Relaxed structures: amorphous Sb38As24Se33S5

A learned potential made each cell by melting and quenching, and DFT then relaxed it at 0 K.

A cell of the glass, with its volume free (24 As, 5 S, 38 Sb and 33 Se atoms), relaxed in r2SCAN+rVV10:
100
Lattice="14.3443 0 0 0 14.3443 0 0 0 14.3443" pbc="T T T"
Se 14.208 12.707 0
As 7.581 11.266 0.246
Sb 2.396 13.484 0.15
Se 10.054 13.871 0.203
As 5.033 7.563 0.329
Se 11.208 8.47 0.286
Sb 9.872 5.785 0.566
Sb 13.536 9.509 0.715
Sb 3.57 2.883 0.778
Se 7.691 4.184 0.81
As 5.188 11.262 0.825
Sb 13.146 3.965 1.2
Sb 9.97 1.977 1.346
Se 0.223 7.186 1.377
Sb 7.264 7.944 1.798
As 7.258 0.736 1.912
Se 12.623 1.53 1.908
Se 2.028 10.452 1.94
Sb 8.366 12.606 2.413
Se 2.671 14.152 2.638
Se 11.192 4.918 2.671
Sb 2.392 7.901 2.681
Sb 12.029 12.457 2.756
Sb 5.419 9.767 3.078
Se 13.056 10.139 3.235
As 5.716 2.046 3.371
Sb 7.564 4.095 3.405
Se 6.135 6.434 3.669
S 9.929 8.1 3.7
Se 3.042 4.797 3.789
Se 9.45 1.543 3.935
Sb 2.836 11.893 4.014
As 13.936 13.892 4.149
Se 6.739 11.593 4.298
Sb 0.864 3.474 4.504
Sb 12.216 7.673 4.582
As 10.45 12.842 4.916
Sb 11.676 2.27 5.139
Se 1.503 8.108 5.137
Sb 8.922 6.433 5.232
Se 0.65 12.137 5.399
As 1.969 1.303 5.674
Sb 6.354 1.412 5.946
As 10.108 10.692 6.038
As 12.273 14.125 5.971
Sb 2.953 6.08 6.111
Se 11.307 5.791 6.327
Se 7.034 3.938 6.614
As 12.2 9.459 6.604
As 0.545 5.044 6.721
Sb 3.942 2.747 6.808
As 3.099 10.755 6.858
Se 8.317 8.128 7.084
As 5.051 9.265 7.136
As 4.375 12.904 7.067
As 0.068 1.677 7.226
Se 10.628 2.409 7.617
Sb 6.522 11.473 7.889
Sb 8.979 4.263 8.314
Sb 10.639 7.866 8.25
Sb 10.857 11.574 8.448
As 1.192 3.44 8.506
Se 9.327 13.628 8.698
Sb 1.233 10.145 8.779
Sb 13.838 13.858 8.764
As 3.05 13.917 8.852
As 2.278 7.675 9.002
As 4.104 1.767 9.318
Se 6.379 0.958 9.37
Se 5.9 6.527 9.398
As 4.549 8.544 9.438
S 9.433 9.892 9.58
S 13.024 6.01 9.714
Sb 11.253 0.552 9.897
Sb 13.423 3.581 10.139
Sb 7.386 3.051 10.536
Se 6.093 11.553 10.453
Se 0.57 0.624 10.911
Se 12.81 9.275 11.072
As 1.768 11.298 11.146
Sb 3.946 12.835 11.112
Sb 7.083 7.934 11.326
As 1.813 7.362 11.424
Se 11.759 12.811 11.497
S 9.399 7.137 11.779
Sb 2.904 4.896 11.906
Se 9.101 1.834 11.96
Sb 13.453 6.849 11.964
Sb 10.438 9.446 12.159
Se 0.382 4.103 12.318
Sb 8.151 13.561 12.726
Se 5.805 6.213 12.837
Sb 13.099 0.207 12.868
Sb 2.309 9.476 13.004
Se 5.347 2.494 13.251
As 4.994 9.628 13.337
Se 11.473 4.155 13.508
Se 1.682 1.564 13.908
Sb 5.752 0.082 14.141
S 2.807 5.087 14.341

A cell of the glass, with its volume free (24 As, 5 S, 38 Sb and 33 Se atoms), relaxed in r2SCAN+rVV10:
100
Lattice="14.407 0 0 0 14.407 0 0 0 14.407" pbc="T T T"
Se 10.837 9.468 -0.001
Sb 4.466 11.632 0.172
As 3.052 2.321 0.387
S 0.539 13.587 0.378
As 10.673 3.953 0.615
Se 8.558 2.914 0.967
As 14.215 2.807 1.332
Sb 5.02 3.935 1.28
Se 14.225 7.82 1.284
Se 6.229 10.227 1.486
Se 2.457 10.368 1.466
As 10.614 6.176 1.698
Sb 4.585 8.213 1.662
As 2.973 5.424 2.158
Se 12.792 11.411 2.376
Se 3.226 14.28 2.457
As 12.059 3.221 2.584
Se 6.472 6.542 2.579
Se 9.059 12.129 2.65
Sb 0.873 12.804 2.698
Sb 8.623 7.872 2.799
Sb 6.468 0.156 2.913
As 1.408 3.69 3.019
Sb 11.194 13.547 3.004
As 5.296 2.506 3.54
Se 12.145 5.46 3.472
As 8.813 0.78 4.043
As 9.11 3.182 3.972
Se 14.279 0.479 4.061
Sb 2.332 1.39 4.32
As 3.77 8.385 4.498
As 6.89 3.935 4.798
Sb 3.596 5.743 4.764
As 0.895 5.363 4.909
Se 12.329 8.632 4.906
Sb 1.414 9.526 5.013
Sb 10.004 9.776 5.277
As 9.093 7.164 5.359
Sb 6.689 10.867 5.549
Se 11.101 12.636 5.5
Sb 5.609 13.564 5.552
Se 10.447 2.808 5.969
S 2.758 11.163 6.192
Se 6.986 7.208 6.488
Sb 8.039 0.392 6.574
Se 0.945 3.691 6.622
Sb 4.213 2.771 6.842
Sb 4.535 9.477 6.845
As 6.928 2.831 6.989
Se 0.904 7.682 7.024
Sb 13.073 13.455 6.996
S 12.421 5.548 7.282
Sb 10.028 4.932 7.396
Sb 12.72 8.025 7.414
S 13.876 11.237 7.825
Se 10.096 10.042 7.885
Sb 2.812 0.509 8.135
Sb 7.811 11.257 8.226
Se 4.266 4.619 8.657
Se 11.136 13.584 8.745
As 13.596 1.978 8.855
Sb 1.747 5.122 8.871
Sb 8.516 7.439 8.927
Se 10.442 3.327 9.53
As 1.487 2.266 9.635
Sb 1.946 9.453 9.609
Se 6.822 9.296 9.664
As 6.071 1.719 9.907
Sb 12.6 11.115 9.952
As 4.552 14.197 10.014
Se 8.108 0.427 10.12
Sb 12.819 4.225 10.105
Se 7.32 5.592 10.413
Se 3.01 7.258 10.372
Sb 12.284 0.468 10.7
Se 14.019 8.957 10.673
Se 10.568 7.948 10.881
Se 14.057 12.995 11.203
Sb 7.308 12.65 11.308
Se 9.657 11.703 11.42
S 2.699 10.891 11.577
Sb 9.404 5.015 11.886
As 1.4 1.538 11.977
As 3.233 14.287 12.09
Sb 5.796 2.983 12.256
As 4.613 9.99 12.396
Se 12.816 3.08 12.517
Sb 8.958 8.819 12.652
Sb 8.529 2.286 12.807
As 2.451 3.634 12.772
Sb 3.64 7.633 13.254
As 4.779 0.964 13.674
Sb 0.078 4.646 13.784
Se 8.523 6.48 13.945
Sb 1.174 9.205 13.868
Se 7.172 13.451 13.861
Sb 12.2 7.224 14.144
Sb 13.14 12.02 14.186
Se 11.189 13.83 14.217
Sb 9.312 12.007 14.359

A cell of the glass, with its volume free (24 As, 5 S, 38 Sb and 33 Se atoms), relaxed in r2SCAN+rVV10:
100
Lattice="14.2702 0 0 0 14.2702 0 0 0 14.2702" pbc="T T T"
Sb 5.051 8.73 0.341
Sb 12.064 4.674 0.356
As 5.406 2.623 0.52
Se 7.406 7.352 0.531
Se 5.633 11.274 0.735
As 10.367 9.704 0.856
Se 8.365 0.378 1.386
As 12.955 6.962 1.523
Se 13.851 3.166 1.567
Se 0.208 12.555 1.61
Sb 7.739 2.922 1.798
Sb 1.655 0.504 1.928
As 9.267 11.641 1.993
Sb 10.842 0.771 2.111
Se 3.802 2.957 2.269
Sb 2.731 5.399 2.31
Se 1.534 8.554 2.259
S 11.234 12.611 2.487
As 11.198 8.238 2.634
Sb 5.469 13.941 2.816
Sb 9.097 6.604 3.138
Sb 5.197 6.724 3.093
Se 11.149 4.447 3.397
Sb 3.384 10.066 3.365
S 3.113 13.559 3.525
Se 7.641 8.694 3.899
Sb 14.058 9.525 3.985
Sb 13.812 5.322 4.293
Se 6.072 1.594 4.535
Se 6.019 12.027 4.465
Sb 8.761 10.978 4.594
Se 4.098 8.158 4.931
Se -0.001 1.577 4.987
Se 6.111 5.183 5.027
Se 2.152 4.491 5.098
S 9.203 13.924 5.188
As 10.987 2.914 5.275
Se 1.652 10.729 5.302
Sb 2.844 1.546 5.551
Se 13.612 7.501 5.688
Se 11.234 10.457 5.658
Sb 13.299 13.532 5.767
As 9.503 6.36 5.92
Sb 6.961 14.053 6.301
As 9.103 4.019 6.47
Sb 13.25 3.59 6.593
Sb 7.005 7.155 6.583
Sb 10.771 0.058 7.096
Se 2.579 13.619 7.093
Sb 3.608 5.047 7.253
Se 3.957 2.51 7.718
Se 8.02 11.334 7.712
Sb 11.073 7.593 7.769
Sb 10.64 11.516 7.94
As 2.046 7.987 8.051
As 0.424 13.502 8.115
Se 6.501 5.285 8.424
As 4.45 8.59 8.48
Se 7.893 1.223 8.563
S 12.003 5.45 8.585
As 1.301 10.29 8.732
As 3.711 10.94 8.744
As 0.483 1.608 8.799
Sb 10.147 3.835 8.92
As 1.668 4.713 9.129
S 9.116 7.855 9.302
Sb 5.928 14.093 9.566
As 7.774 12.211 9.986
Sb 8.308 5.736 10.257
As 1.73 6.852 10.274
Se 11.746 13.873 10.45
As 2.153 1.144 10.594
Sb 12.825 1.977 10.679
Sb 4.313 7.411 10.879
Se 5.01 3.39 11.097
As 2.611 3.515 11.057
As 0.959 9.712 11.109
As 6.401 10.433 11.067
As 4.152 11.436 11.103
Sb 12.355 7.938 11.39
Se 11.22 10.29 11.557
Sb 8.522 1.83 11.736
Se 0.559 11.983 11.994
As 3.207 9.433 12.21
Sb 6.211 0.252 12.424
As 0.385 0.985 12.356
Se 13.726 4.893 12.567
Se 10.439 6.6 12.647
Sb 10.255 13.906 12.59
Sb 8.848 8.687 13.082
Sb 7.365 11.798 13.156
Sb 5.653 4.874 13.266
Sb 1.17 3.246 13.675
Se 8.652 3.592 13.672
Sb 13.953 8.435 13.755
Sb 12.447 10.994 13.8
Se 11.861 1.103 14.006
Se 3.342 5.924 13.96
Se 3.115 14.258 14.08
Sb 2.068 11.845 14.204

A cell of the glass, with its volume free (24 As, 5 S, 38 Sb and 33 Se atoms), relaxed in r2SCAN+rVV10:
100
Lattice="14.2568 0 0 0 14.2568 0 0 0 14.2568" pbc="T T T"
Sb 2.639 6.239 0.038
Sb 3.245 3.304 0.126
Se 7.044 12.928 0.089
Se 12.633 6.022 0.24
Se 6.599 6.456 0.234
Sb 9.332 11.305 0.187
As 1.239 13.654 0.2
Se 0.44 9.45 0.546
As 10.305 0.775 1.127
Se 11.026 9.11 1.106
Sb 3.604 11.403 1.149
Se 6.978 3.076 1.639
Se 7.7 9.742 1.62
As 12.622 12.556 1.568
As 13.635 2.358 1.722
As 1.091 0.724 2.31
As 10.256 12.817 2.25
Se 3.728 6.399 2.422
Sb 6.153 11.689 2.542
Sb 13.158 10.109 2.552
As 0.15 4.454 2.785
Sb 3.388 2.399 2.878
Se 10.368 5.135 3.138
Sb 9.138 2.148 3.18
Sb 2.518 8.482 3.393
As 13.806 13.409 3.615
Sb 5.831 3.816 3.841
Se 1.058 11.541 3.865
As 7.245 6.241 3.987
As 4.947 9.459 4.07
Se 4.286 13.925 4.086
Se 11.845 1.662 4.232
Se 8.077 0.018 4.313
Se 13.158 7.311 4.283
Sb 10.615 7.875 4.319
Sb 12.458 4.661 4.583
Sb 1.927 4.031 4.741
Se 10.903 10.555 5.089
Sb 6.121 1.199 5.518
As 5.805 7.554 5.529
Se 2.32 7.347 5.711
Sb 8.744 4.901 5.751
As 6.709 11.524 5.862
Sb 2.901 12.738 5.987
As 1.11 1.826 6.123
As 4.484 10.528 6.246
Sb 7.811 9.146 6.437
Se 10.428 6.706 6.639
Sb 13.698 13.386 6.679
Sb 11.615 1.206 6.8
Sb 0.322 8.639 6.798
S 4.303 3.62 7.081
As 13.522 3.075 7.321
Sb 12.174 10.971 7.276
Se 7.178 5.83 7.809
Se 4.22 14.086 7.989
Sb 2.79 2.027 8.239
As 7.342 11.933 8.245
Se 7.739 2.156 8.28
Se 1.834 10.249 8.299
S 0.086 6.733 8.375
S 10.576 12.299 8.612
Sb 5.919 3.927 8.963
As 7.272 9.557 9.056
As 5.24 10.995 9.103
Se 0.147 13.286 9.328
Sb 2.278 7.048 9.479
Se 11.191 8.837 9.511
Se 13.82 2.572 9.693
Sb 7.016 0.261 10.042
Sb 12.3 0.449 10.045
Se 11.482 5.416 9.956
Sb 9.404 6.987 10.135
Sb 14.209 10.701 10.319
Sb 10.27 3.183 10.613
Se 2.549 4.772 10.737
Sb 10.1 10.902 10.659
Se 5.41 7.541 10.989
Se 5.674 11.861 11.391
S 1.281 8.134 11.496
Sb 3.723 13.718 11.534
Se 9.18 0.128 11.625
Se 5.403 1.567 11.623
Sb 3.231 9.738 11.559
Se 8.143 4.29 11.674
S 1.54 11.575 12.02
Se 12.1 11.567 12.137
Sb 4.684 5.414 12.336
Sb 13.406 4.74 12.366
As 0.693 1.015 12.63
Se 9.636 7.754 12.629
As 12.514 0.63 12.72
As 11.527 2.933 12.986
Sb 6.511 8.761 13.22
Sb 12.697 8.46 13.441
Sb 8.08 0.999 13.882
Sb 8.993 5.537 13.862
As 0.66 3.024 13.959
As 3.968 9.129 14.06
As 3.722 13.853 14.254

A cell of the glass, with its volume free (24 As, 5 S, 38 Sb and 33 Se atoms), relaxed in r2SCAN+rVV10:
100
Lattice="14.2475 0 0 0 14.2475 0 0 0 14.2475" pbc="T T T"
Sb 11.064 6.193 0.034
As 4.113 13.141 0.089
Sb 1.551 1.8 0.153
Sb 8.649 9.497 0.178
Se 10.875 10.805 0.549
Sb 13.33 13.183 0.542
Se 13.068 4.218 0.776
Se 0.993 9.424 1.024
Sb 0.411 6.779 1.197
Sb 5.42 0.697 1.535
Se 9.297 4.069 1.593
Se 6.778 11.641 1.624
S 1.11 14.12 1.609
Se 3.557 2.551 1.682
As 6.497 7.426 1.726
Sb 4.317 10.625 1.845
Sb 9.302 13.975 1.893
As 11.833 0.551 2.144
Se 8.824 7.834 2.236
Sb 6.251 4.912 2.786
Sb 11.602 9.938 3.008
As 3.467 7.106 3.137
Sb 13.124 3.447 3.309
Se 13.607 11.607 3.339
As 5.349 8.732 3.513
As 8.249 1.61 3.643
As 10.178 3.176 3.653
Se 1.411 4.296 3.67
Se 12.238 5.98 3.718
As 3.305 12.142 3.858
As 5.09 13.833 3.934
Se 1.714 8.068 4.44
As 10.127 11.745 4.448
As 4.347 5.393 4.612
Sb 12.199 13.522 4.554
Sb 7.618 10.237 4.65
Sb 3.709 1.637 4.997
As 7.683 5.59 4.968
Se 1.344 0.58 5.453
Sb 0.575 5.861 5.547
Se 8.585 0.28 5.576
Sb 10.615 5.141 5.614
As 4.134 10.721 5.772
Se 12.264 8.884 5.863
As 5.829 6.87 5.987
As 6.226 11.953 6.211
Se 12.549 3.468 6.262
Sb 0.286 10.398 6.548
Sb 6.982 3.468 6.578
Se 8.518 8.879 6.638
Sb 10.772 10.777 6.977
Se 2.276 4.37 7.088
S 4.467 0.797 7.238
Se 13.055 12.38 7.259
Sb 10.605 1.231 7.384
Se 2.757 11.586 7.63
Sb 2.273 14.217 7.8
As 5.659 5.344 7.977
Se 2.157 7.967 8.049
Se 9.139 3.35 8.056
Sb 12.756 7.297 8.191
Sb 7.149 10.81 8.5
Se 9.435 13.338 8.546
Sb 14.119 3.033 8.613
Se 5.382 8.888 8.901
As 0.285 9.134 9.007
Sb 2.452 5.712 9.332
S 10.75 8.021 9.404
Sb 7.258 6.792 9.619
Se 11.868 1.959 9.766
Se 5.498 2.77 9.803
As 14.112 5.428 9.89
Se 5.553 12.558 10.055
Se 1.508 2.349 10.639
Sb 14.114 14.196 10.64
Sb 4.121 10.504 10.676
Se 12.591 11.883 10.847
Sb 10.391 13.19 11.004
Sb 7.59 2.189 11.241
As 8.564 4.684 11.158
Se 9.126 10.884 11.415
Sb 11.173 9.259 11.538
As 4.57 4.131 11.616
As 5.652 6.434 11.753
Se 1.755 12.777 11.87
Sb 11.046 4.336 12.026
Se 2.546 7.814 12.044
Sb 0.275 4.432 12.342
Sb 3.323 0.529 12.419
S 9.489 7.747 12.681
Sb 0.506 9.307 12.77
Se 5.544 9.905 12.786
Se 13.113 0.861 12.924
As 13.4 6.963 13.063
As 7.387 5.351 13.21
Sb 6.409 12.331 13.229
As 6.145 3.149 13.319
Sb 2.568 5.771 13.678
S 8.9 0.762 13.899
Sb 10.775 2.42 14.22

A cell of the glass, with its volume free (24 As, 5 S, 38 Sb and 33 Se atoms), relaxed in r2SCAN+rVV10:
100
Lattice="14.4001 0 0 0 14.4001 0 0 0 14.4001" pbc="T T T"
Sb 3.534 7.757 0.044
Sb 8.234 5.396 0.191
As 4.199 5.177 0.608
Sb 9.604 8.762 0.558
Se 14.315 12.954 0.701
Sb 1.705 4.225 0.844
Se 10.619 6.36 0.779
Se 6.391 2.007 0.927
Sb 8.689 13.208 0.899
Se 7.248 7.786 0.951
Sb 2.575 12.418 1.283
As 2.35 1.72 1.475
Se 14.267 9.259 1.877
Sb 13.706 0.733 2.015
Sb 13.345 6.301 2.302
Sb 12.454 11.117 2.391
Se 4.425 10.736 2.494
Se 11.182 14.356 2.623
As 4.763 5.883 2.932
Sb 10.261 3.834 2.996
Se 12.863 3.775 2.952
Se 10.402 9.406 2.997
Sb 7.945 11.39 3.168
As 6.775 4.571 3.432
Sb 5.403 12.945 3.435
Sb 6.075 1.97 3.536
As 3.407 2.406 3.584
As 1.35 12.251 3.929
Sb 1.24 6.576 4.06
As 3.2 4.729 4.396
As 0.362 0.091 4.472
Sb 10.161 1.375 4.578
As 12.268 7.188 4.635
Sb 3.588 9.058 4.783
As 13.75 11.072 4.839
Sb 7.503 7.889 4.865
As 10.314 5.688 4.993
Se 8.931 12.344 5.348
As 12.837 13.31 5.491
Sb 12.637 2.379 5.726
As 7.086 5.307 5.736
S 4.775 12.805 5.847
Sb 2.902 1.094 5.978
As 13.93 5.92 5.978
Se 5.83 9.531 5.973
Sb 10.511 10.387 6.14
Sb 2.692 11.52 6.133
Se 5.365 2.02 6.545
As 11.279 4.446 6.886
Se 1.6 3.128 6.991
Se 2.924 7.367 6.961
Se 8.853 8.522 6.975
Sb 4.87 4.518 7.096
As 9.004 3.415 7.202
Sb 0.04 7.813 7.855
As 13.497 13.492 7.863
Se 12.564 1.277 8.105
S 10.596 11.767 8.154
Se 11.822 8.297 8.305
As 1.522 13.94 8.36
S 8.431 5.03 8.729
Sb 4.691 8.009 8.745
Se 9.404 1.62 8.774
S -0.001 10.707 9.334
Sb 1.192 2.046 9.36
As 6.392 4.305 9.367
Se 3.58 10.232 9.431
Sb 7.397 12.621 9.387
Sb 6.906 1.634 9.511
Sb 11.944 10.395 9.841
As 0.253 5.971 9.86
Se 3.776 2.214 9.975
Se 7.286 10.089 10.193
As 3.587 6.401 10.737
Sb 1.04 12.522 10.659
Se 5.309 13.278 10.824
Sb 12.121 6.194 10.884
As 1.553 7.73 11.064
Se 9.2 13.312 11.166
Se 12.992 13.258 11.224
S 12.726 2.677 11.291
Sb 9.442 3.713 11.436
Sb 5.11 10.77 11.555
Se 7.539 2.016 12.002
Se 8.353 6.025 12.098
Sb 4.164 3.343 12.304
Se 4.994 7.614 12.293
Se 12.199 8.342 12.257
Sb 9.247 11.037 12.363
As 1.513 3.561 12.626
Se 1.291 1.14 12.783
Sb 13.049 0.839 12.89
Sb 12.644 4.329 13.154
As 1.148 7.093 13.418
Sb 0.027 9.519 13.632
Se 2.495 10.844 13.624
Se 10.347 3.209 13.87
Se 7.247 11.326 14.065
Sb 4.317 0.974 14.154
Se 10.847 12.225 14.212
